Relaxed structures: amorphous Hf70La23Y7 oxynitride with 43% N

A learned potential made each cell by melting and quenching, and DFT then relaxed it at 0 K.

A cell of the glass, with its volume free (Hf28La9N26O35Y3), relaxed in r2SCAN+rVV10:
101
Lattice="11.2433 0 0 0 11.2433 0 0 0 11.2433" pbc="T T T"
N 1.068 0.706 0.09
N 4.153 1.034 0.097
O 3.082 6.405 0.071
O 3.426 9.317 0.161
O 0.459 8.663 0.253
O 6.874 1.676 0.467
O 0.148 3.517 1.001
N 8.976 5.405 1.035
O 5.817 6.128 1.075
Hf 7.633 7.022 1.107
Hf 4.953 10.216 1.18
Hf 5.016 2.566 1.272
Hf 10.678 1.512 1.386
La 2.253 4.676 1.447
Y 2.187 7.992 1.461
O 9.259 8.305 1.519
O 6.599 8.906 1.469
O 9.136 0.195 1.645
Hf 2.425 0.95 1.719
O 0.359 6.231 1.709
Hf 10.28 4.705 2.433
N 3.345 2.716 2.465
O 6.536 3.029 2.547
Hf 7.657 1.278 2.58
O 9.45 2.746 2.644
N 3.325 10.722 2.654
N 6.144 11.142 2.763
N 0.737 0.966 2.875
Hf 5.133 6.539 2.986
O 7.334 7.114 3.249
N 3.109 6.45 3.278
La 10.282 8.047 3.48
N 1.323 8.684 3.487
O 0.901 3.967 3.624
Hf 6.811 9.168 3.645
N 4.897 8.515 3.712
Hf 1.307 10.601 4.117
N 9.957 5.738 4.232
Hf 4.523 11.053 4.384
Hf 2.576 2.806 4.493
O 7.859 1.52 4.594
N 5.785 5.474 4.575
Hf 3.035 8.145 4.627
Y 6.327 3.286 4.722
La 10.131 2.412 5.121
Hf 0.72 5.4 5.136
O 8.374 8.467 5.081
N 4.421 1.737 5.151
Hf 7.726 6.299 5.256
O 6.175 10.25 5.289
O 1.26 1.624 5.405
N 2.882 10.211 5.415
O 11.05 10.222 5.455
N 2.675 4.423 5.785
O 8.092 4.31 5.905
Hf 4.484 5.563 6.331
N 0.058 4.087 6.502
O 3.3 7.37 6.499
N 0.378 6.946 6.583
N 5.444 3.841 6.746
O 6.361 6.461 6.899
La 7.434 11.173 6.903
O 9.522 1.117 7.007
La 10.027 8.813 7.036
La 1.387 0.227 7.162
Hf 4.785 2.004 7.239
O 8.781 6.7 7.293
Hf 10.224 5.321 7.702
Hf 1.94 3.868 7.758
Hf 7.181 4.137 7.827
N 3.017 2.184 8.035
Hf 1.835 6.906 8.036
O 7.695 9.15 8.032
O 5.289 0.121 8.101
N 3.336 5.405 8.39
N 6.518 2.403 8.612
Hf 7.214 7.326 8.677
N 0.51 2.233 8.807
N 9.182 4.028 8.929
O 1.824 8.622 8.93
Hf 9.903 1.155 8.964
N 10.686 10.48 9.026
La 4.218 9.428 9.054
N 0.396 5.597 9.194
O 2.478 11.053 9.164
O 8.032 0.365 9.428
O 6.576 5.26 9.398
O 5.313 7.483 9.439
Hf 6.121 0.941 9.944
Hf 2.491 1.704 10.012
Hf 11.165 3.644 10.142
Hf 4.507 5.704 10.119
Hf 1.004 10.108 10.258
O 2.038 3.621 10.437
N 8.34 7.525 10.39
O 5.965 10.241 10.598
O 9.741 2.175 10.805
La 7.782 3.826 10.988
La 8.398 9.877 11.029
Y 10.464 6.894 11.119
O 4.807 3.956 11.197

A cell of the glass, with its volume free (Hf28La9N26O35Y3), relaxed in r2SCAN+rVV10:
101
Lattice="11.4675 0 0 0 11.4675 0 0 0 11.4675" pbc="T T T"
Hf 4.581 1.24 0.087
Hf 6.468 7.421 0.101
Hf 10.045 4.079 0.178
Hf 6.781 10.691 0.396
O 1.581 8.519 0.475
O 10.674 9.22 0.51
O 2.632 1.697 0.717
La 10.229 0.595 0.848
N 0.533 4.192 0.828
O 4.526 7.596 1.026
N 5.699 2.685 1.085
Hf 2.434 3.653 1.126
N 4.797 10.951 1.202
Hf 9.291 7.942 1.299
O 6.222 5.64 1.365
N 9.023 2.938 1.512
O 9.931 5.938 1.516
N 7.342 8.665 1.594
N 7.878 0.15 1.976
O 2.486 5.619 2.039
Hf 0.585 9.295 2.136
O 0.433 11.284 2.128
Hf 7.38 2.071 2.227
Hf 4.402 9.22 2.277
Hf 0.352 5.589 2.432
Hf 4.365 6.016 2.549
La 2.416 0.769 2.886
O 9.9 9.224 2.859
O 2.553 9.62 2.907
La 8.068 5.017 2.955
O 2.588 3.124 3.111
N 0.539 7.497 3.247
Y 7.824 9.964 3.498
O 5.618 9.707 3.784
O 11.277 4.513 3.91
N 4.028 7.421 3.878
N 7.476 3.007 4.097
O 4.882 4.817 4.122
O 8.873 6.755 4.128
Hf 10.493 8.157 4.597
Hf 2.163 8.129 4.661
O 1.045 1.346 4.896
N 3.712 0.541 4.965
La 5.297 2.501 5.04
N 0.489 9.664 5.075
La 1.404 3.548 5.207
N 8.689 9.29 5.52
Hf 4.74 10.363 5.463
Hf 4.207 5.89 5.738
O 6.477 11.461 5.814
N 2.177 6.445 5.909
Hf 1.787 11.233 5.913
N 2.981 9.403 6.053
Y 8.617 3.184 6.208
Y 8.282 6.896 6.302
N 10.644 7.338 6.52
N 5.859 6.453 6.759
Hf 7.406 10.013 6.917
N 6.697 2.647 7.041
N 4.067 4.134 7.016
O 0.06 4.556 6.983
La 10.608 9.729 7.216
Hf 0.815 6.469 7.398
N 5.354 9.657 7.518
N 8.213 5.005 7.555
O 0.649 11.465 7.598
O 3.124 0.062 7.666
O 9.85 2.357 7.796
Hf 6.119 4.486 7.816
N 7.907 8.19 8.116
La 5.252 0.916 8.212
Hf 3.209 9.292 8.151
O 8.503 10.954 8.243
Hf 5.805 7.725 8.414
O 1.305 8.238 8.604
O 1.46 2.639 8.675
Hf 11.142 3.574 8.678
Hf 3.213 3.755 9.039
O 1.813 5.265 8.96
N 3.939 7.695 9.125
Hf 1.78 0.638 9.177
O 5.42 3.395 9.377
O 10.451 9.007 9.386
La 8.353 1.576 9.502
Hf 8.42 5.833 9.471
O 3.533 1.687 9.71
O 10.37 5.13 9.767
N 6.309 6.071 9.845
Hf 8.539 9.193 9.781
O 2.506 10.273 9.824
N 6.169 0.612 10.372
O 10.393 2.472 10.442
O 6.451 9.099 10.423
Hf 0.66 9.434 10.372
O 0.313 11.414 10.448
O 8.005 4.163 10.625
La 2.694 6.731 10.711
N 8.567 7.4 10.921
O 8.644 10.968 10.878
N 3.68 4.469 11.05
Hf 5.831 4.272 11.184

A cell of the glass, with its volume free (Hf27La9N26O33Y3), relaxed in r2SCAN+rVV10:
98
Lattice="11.1723 0 0 0 11.1723 0 0 0 11.1723" pbc="T T T"
Hf 10.938 3.813 0.025
N 6.86 10.135 0
O 1.281 8.663 0.16
Hf 8.651 9.048 0.208
Hf 5.546 0.564 0.607
O 1.008 5.393 0.683
N 4.112 10.219 0.731
N 9.845 10.55 0.708
O 1.418 0.228 0.824
O 9.996 2.219 0.757
N 9.467 5.163 0.908
O 7.069 1.72 1.315
O 4.115 1.948 1.331
O 6.74 4.234 1.379
Hf 5.623 5.963 1.352
O 1.632 3.054 1.555
Hf 10.744 6.66 1.57
N 4.844 7.827 1.82
O 9.497 8.213 1.872
Y 0.366 9.661 2.096
La 8.916 1.071 2.528
Hf 1.791 1.311 2.548
Hf 8.338 4.886 2.53
Hf 4.22 9.588 2.68
O 5.567 11.108 2.703
O 4.518 5.052 2.912
O 7.141 6.546 2.898
N 1.272 7.336 2.864
La 2.199 5.09 2.969
La 5.378 2.71 3.085
O 2.395 10.342 3.132
O 0.059 0.582 3.249
O 7.859 9.751 3.423
N 9.892 6.068 3.469
N 8.894 3.356 3.748
Hf 8.688 7.881 3.833
O 7.05 1.419 4.229
O 10.473 8.883 4.197
N 3.112 1.538 4.29
O 0.93 3.515 4.357
Hf 6.545 10.669 4.582
Hf 10.364 4.548 4.761
La 5.365 6.675 4.786
Hf 0.993 7.812 4.815
N 4.694 9.704 4.859
Hf 2.937 10.783 5.218
O 0.732 5.909 5.535
Hf 7.734 2.804 5.614
N 6.347 4.615 5.631
N 7.815 7.318 5.586
O 1.326 9.724 5.606
Hf 2.254 2.707 5.691
O 3.403 4.441 5.706
La 10.351 10.871 5.684
N 3.023 7.475 5.893
O 7.769 10.267 6.11
O 9.064 1.547 6.343
N 9.165 4.329 6.372
N 0.894 1.465 6.604
N 6.035 2.072 6.815
Hf 7.735 5.669 6.916
Hf 2.33 5.936 6.919
O 9.925 8.969 6.916
Hf 5.047 3.87 7.093
O 3.368 10.917 7.245
Hf 7.879 8.638 7.257
Y 4.317 8.816 7.465
N 6.063 7.382 7.607
N 3.385 2.526 7.745
La 10.188 2.82 7.933
Hf 4.912 0.993 8.111
O 6.023 10.343 8.077
Hf 1.869 1.163 8.347
O 3.89 5.39 8.252
O 8.83 6.824 8.288
N 1.257 6.635 8.482
N 6.72 4.649 8.633
La 10.968 8.41 8.779
Hf 5.551 6.15 9.192
O 8.56 9.325 9.261
O 0.843 10.733 9.32
Hf 7.462 11.079 9.352
N 9.054 1.192 9.475
N 9.516 4.163 9.735
N 3.813 8.578 9.711
O 3.369 0.711 9.796
N 0.85 2.446 9.808
N 6.043 1.421 9.882
Hf 8.642 5.963 10.122
La 2.401 6.699 10.415
Hf 10.711 0.718 10.623
Y 7.715 2.857 10.603
Hf 2.538 10.129 10.639
La 3.177 3.008 10.702
O 9.929 7.418 10.735
N 6.744 6.951 10.851
O 4.36 5.304 11.012
Hf 5.343 8.693 11.121

A cell of the glass, with its volume free (Hf28La10N26O35Y2), relaxed in r2SCAN+rVV10:
101
Lattice="11.242 0 0 0 11.242 0 0 0 11.242" pbc="T T T"
O 4.994 6.403 0.031
Hf 3.044 10.75 0.059
La 0.48 8.044 0.376
Hf 0.565 2.099 0.712
La 8.946 4.053 0.728
La 5.751 2.12 0.919
Hf 8.984 0.434 0.997
N 7.264 8.46 1.04
O 2.782 7.692 1.174
N 9.87 9.831 1.171
N 6.679 4.37 1.25
Hf 6.776 6.443 1.296
Hf 6.027 9.94 1.333
La 2.897 4.678 1.402
O 1.623 10.071 1.478
N 8.829 6.523 2.021
O 3.859 11.23 1.997
N 1.877 2.492 2.311
N 10.565 1.044 2.376
O 7.913 2.212 2.474
O 10.452 4.011 2.623
Hf 8.687 8.696 2.555
Hf 3.102 9.035 2.668
N 7.449 10.746 2.717
Hf 0.039 10.297 2.781
O 1.069 6.151 2.908
O 4.662 2.866 3.01
O 10.776 8.191 2.993
N 5.127 9.065 3.044
Hf 10.329 5.927 3.23
O 5.971 6.053 3.181
Hf 3.336 1.413 3.442
Y 6.664 3.968 3.507
Hf 0.309 2.619 3.757
Hf 8.628 0.905 3.932
O 3.305 7.325 3.961
N 1.643 9.488 4.147
O 9.778 10.406 4.191
O 7.625 8.248 4.339
Hf 5.258 7.432 4.398
Hf 1.27 7.472 4.529
Hf 6.101 10.375 4.471
N 1.71 1.358 4.881
N 4.578 0.425 4.95
O 9.941 2.028 4.99
O 8.344 5.009 4.973
N 10.543 6.66 5.234
N 0.627 3.977 5.371
N 7.37 0.402 5.537
O 6.218 3.23 5.626
Hf 8.874 7.7 5.794
N 5.484 8.985 5.924
La 11.082 0.064 6.061
Hf 10.114 4.645 6.139
O 5.436 6.252 6.098
O 2.073 7.452 6.409
La 3.185 10.054 6.377
Hf 5.506 1.52 6.534
Hf 1.872 2.715 6.461
Hf 6.926 4.784 6.679
O 9.463 9.292 6.783
O 3.841 2.767 6.917
Hf 8.058 10.889 7.343
N 7.915 6.766 7.363
La 3.411 5.768 7.51
Hf 6.118 7.957 7.543
O 1.113 10.075 7.517
N 8.566 3.923 7.583
O 1.133 1.52 7.806
O 10.774 5.627 7.765
O 4.399 0.147 7.887
N 9.623 0.709 7.982
La 0.428 7.987 8.117
N 6.852 1.158 8.249
O 1.837 4.149 8.156
O 5.635 4.768 8.31
O 4.447 7.645 8.557
N 6.973 9.51 8.595
Hf 8.944 5.602 8.946
Hf 8.681 2.309 8.983
Y 0.092 0.079 9.324
La 3.12 2.472 9.418
Hf 5.754 11.035 9.412
Hf 0.659 5.005 9.576
N 2.044 6.544 9.681
O 10.597 9.312 9.745
O 9.908 3.999 9.788
O 10.436 6.636 10.072
O 2.12 9.32 10.2
O 7.256 3.033 10.306
Hf 5.94 4.701 10.326
La 8.474 8.554 10.276
N 7.659 6.063 10.469
Hf 3.648 7.753 10.474
O 4.39 0.899 10.562
O 1.657 0.953 10.72
N 9.958 1.508 10.805
N 4.723 9.565 10.931
N 4.305 3.648 10.999
O 7.08 0.049 11.193
N 1.197 3.854 11.158

A cell of the glass, with its volume free (Hf28La9N26O35Y3), relaxed in r2SCAN+rVV10:
101
Lattice="11.3395 0 0 0 11.3395 0 0 0 11.3395" pbc="T T T"
Hf 8.352 1.787 0.265
Hf 11.285 3.892 0.449
O 3.894 4.283 0.424
Hf 8.339 5.415 0.411
O 2.233 8.501 0.353
N 10.361 2.091 0.483
O 1.673 0.817 0.615
Y 8.471 9.156 0.656
O 4.914 7.467 0.809
Hf 11.016 0.18 0.892
La 2.749 6.298 1.109
Hf 10.884 7.119 1.127
N 6.232 10.408 1.105
Hf 2.958 2.371 1.287
La 3.784 9.818 1.328
N 10.726 9.311 1.485
O 5.106 2.205 1.672
N 10.017 5.244 1.688
O 6.722 5.322 1.667
N 1.377 3.573 1.984
N 7.84 1.839 2.209
O 7.72 7.914 2.273
Hf 6.397 0.512 2.542
Hf 5.899 7.046 2.627
O 0.762 6.806 2.735
O 4.201 5.804 2.96
N 11.234 0.333 3.085
N 2.947 1.376 3.066
O 2.351 9.455 3.083
O 4.857 8.701 3.311
La 6.132 3.782 3.442
Hf 0.36 9.673 3.396
Hf 1.009 2.03 3.562
Hf 11.081 5.198 3.683
O 7.564 10.835 3.913
O 10.725 3.204 4.218
O 5.68 1.372 4.27
La 9.105 1.529 4.327
La 8.191 8.594 4.455
Hf 3.177 5.411 4.643
N 6.714 6.44 4.562
O 10.368 8.936 4.714
Hf 3.463 9.152 4.8
Hf 3.688 1.548 4.94
O 7.932 3.646 4.999
N 4.237 3.727 5.021
N 1.284 5.012 4.967
O 9.824 6.132 4.973
O 1.47 9.455 5.4
N 1.657 1.764 5.53
N 3.591 7.07 5.846
N 3.614 10.955 5.834
Hf 8.14 5.399 5.863
O 5.511 9.131 5.967
La 6.424 0.025 6.093
Hf 5.734 7.149 6.303
O 8.616 0.699 6.519
Y 0.094 8.188 6.558
Hf 1.562 0.094 6.816
La 0.754 3.652 6.829
O 5.005 1.868 6.941
O 7.763 7.693 6.878
Hf 4.809 3.869 7.006
N 6.344 5.202 7.091
O 11.294 10.229 7.41
N 2.979 4.494 7.707
Hf 2.864 6.588 7.839
O 8.939 5.332 7.901
O 0.799 6.149 7.876
Y 4.092 9.709 7.906
O 2.14 8.49 8.007
N 0.422 1.537 8.069
O 4.826 7.562 8.187
La 9.863 0.281 8.443
O 5.767 11.022 8.362
N 2.834 0.186 8.548
O 10.286 7.943 8.547
Hf 4.754 1.406 8.941
Hf 7.254 4.537 8.934
Hf 8.282 7.56 8.904
N 5.258 3.594 9.143
Hf 10.772 6.054 9.459
Hf 1.589 1.28 9.801
Hf 3.2 4.144 9.787
O 3.518 6.247 9.886
N 6.955 6.203 9.934
N 7.274 8.916 9.924
La 0.978 8.97 9.947
O 1.291 3.462 10.165
Hf 5.323 7.486 10.186
O 4.539 9.472 10.219
O 0.215 11.077 10.242
O 9.879 4.518 10.3
N 6.359 1.318 10.406
Hf 6.249 10.577 10.428
N 3.539 2.084 10.472
N 7.586 3.632 10.893
N 9.373 7.171 10.906
N 0.69 6.218 11.036
Hf 5.625 3.096 11.238
O 8.984 11.19 11.188

A cell of the glass, with its volume free (Hf28La9N26O35Y3), relaxed in r2SCAN+rVV10:
101
Lattice="11.4196 0 0 0 11.4196 0 0 0 11.4196" pbc="T T T"
O 2.94 7.911 0.043
Hf 10.125 0.657 0.232
Y 0.759 3.319 0.268
Hf 9.209 4.351 0.289
O 5.311 10.067 0.251
N 6.861 4.11 0.376
N 8.749 2.263 0.486
O 4.748 5.823 0.586
Hf 2.673 5.97 0.688
Hf 4.894 8.123 0.72
La 4.265 2.921 0.808
N 0.403 1.25 1.069
O 6.086 1.43 1.089
La 0.553 8.696 1.094
Hf 8.405 8.763 1.196
N 9.755 10.423 1.401
O 2.461 4.141 1.572
O 10.72 4.315 1.644
N 6.855 7.38 1.604
Hf 6.361 5.446 2.033
O 1.41 6.751 2.015
O 9.863 7.626 2.012
Hf 7.416 2.618 2.101
O 3.274 1.199 2.63
O 4.662 8.897 2.631
La 5.231 11.134 2.579
N 8.281 4.615 2.691
O 1.11 10.126 2.719
N 7.431 9.765 2.827
Hf 1.324 0.79 2.855
O 5.696 3.543 3.032
Hf 8.987 10.974 3.194
N 8.576 1.568 3.396
Hf 9.219 6.292 3.444
N 5.195 6.282 3.496
Hf 10.085 3.293 3.579
La 1.5 4.936 3.63
Hf 6.254 8.082 3.752
N 0.524 2.528 3.868
N 10.609 5.255 4.43
O 5.685 0.605 4.694
Hf 5.211 4.725 4.71
O 9.807 10.188 4.849
O 1.387 0.176 4.893
N 7.949 7.112 4.87
La 0.717 9.212 4.919
N 3.359 4.211 5.082
O 1.406 6.802 5.268
La 3.458 1.706 5.368
O 6.376 9.254 5.439
O 9.541 3.018 5.462
La 7.62 1.926 5.784
O 6.664 4.112 6.127
O 10.33 7.849 6.069
Hf 8.557 9.001 6.08
La 0.033 1.619 6.163
O 3.683 10.631 6.201
O 5.294 6.461 6.281
Hf 11.043 6.011 6.357
Y 3.034 6.026 6.545
Hf 5.681 10.905 6.501
Hf 7.494 5.944 6.678
O 7.794 10.97 6.755
N 5.246 1.617 7.199
O 1.138 9.586 7.163
O 2.066 2.006 7.418
O 11.403 3.666 7.367
O 9.424 1.659 7.609
N 9.303 5.596 7.59
O 7.571 7.883 7.596
N 1.142 5.888 7.837
Hf 3.109 9.595 7.818
O 9.704 9.567 7.946
O 3.558 4.253 8.02
Hf 5.496 3.524 8.153
N 3.363 7.63 8.178
Hf 5.442 7.559 8.163
N 5.238 9.805 8.306
Hf 9.621 3.663 8.37
N 6.268 5.575 8.541
Hf 8.914 11.406 8.539
Hf 1.645 3.92 8.619
O 7.608 3.158 8.863
Hf 0.2 9.933 8.944
La 3.472 1.124 9.037
Y 9.317 7.503 9.172
Hf 1.682 7.024 9.374
O 2.196 10.418 9.391
N 10.593 0.059 9.744
N 7.419 0.231 9.856
N 0.029 8.181 9.949
N 5.099 2.66 9.987
Hf 6.407 9.851 10.052
O 2.203 2.624 10.172
N 10.49 3.832 10.165
N 5.805 7.752 10.233
N 1.831 5.312 10.446
Hf 7.036 2.123 10.532
Hf 6.522 5.805 10.499
O 8.227 8.984 10.593
O 8.521 6.082 10.694
